Relaxed crystal structures

La2CdSe4 (I-42d), relaxed in r2SCAN+rVV10:
{"group": "I-42d", "cell": {"a": 8.841, "c": 9.35}, "sites": [["Cd", "4a", 0, 0, 0], ["La", "8d", 0.6343, 0.25, 0.125], ["Se", "16e", 0.0693, 0.696, 0.9406]]}

CdThSe3 (Cmcm), relaxed in r2SCAN+rVV10:
{"group": "Cmcm", "cell": {"a": 4.103, "b": 13.368, "c": 9.304}, "sites": [["Th", "4c", 0, 0.7504, 0.25], ["Cd", "4a", 0, 0, 0], ["Se", "4c", 0, 0.0901, 0.25], ["Se", "8f", 0, 0.3495, 0.0604]]}

CdCm2Se4 (Fd-3m), relaxed in r2SCAN+rVV10:
{"group": "Fd-3m", "origin": 2, "cell": {"a": 11.852}, "sites": [["Cd", "8a", 0.125, 0.125, 0.125], ["Cm", "16d", 0.5, 0.5, 0.5], ["Se", "32e", 0.2549, 0.2549, 0.2549]]}

Y2CdSe4 (Cmc21), relaxed in r2SCAN+rVV10:
{"group": "Cmc2_1", "cell": {"a": 3.966, "b": 13.292, "c": 13.447}, "sites": [["Y", "4a", 0, 0.3849, 0.245], ["Y", "4a", 0, 0.1193, 0.0773], ["Cd", "4a", 0, 0.1487, 0.4364], ["Se", "4a", 0, 0.038, 0.2703], ["Se", "4a", 0, 0.4774, 0.036], ["Se", "4a", 0, 0.7676, 0.1258], ["Se", "4a", 0, 0.7925, 0.3823]]}
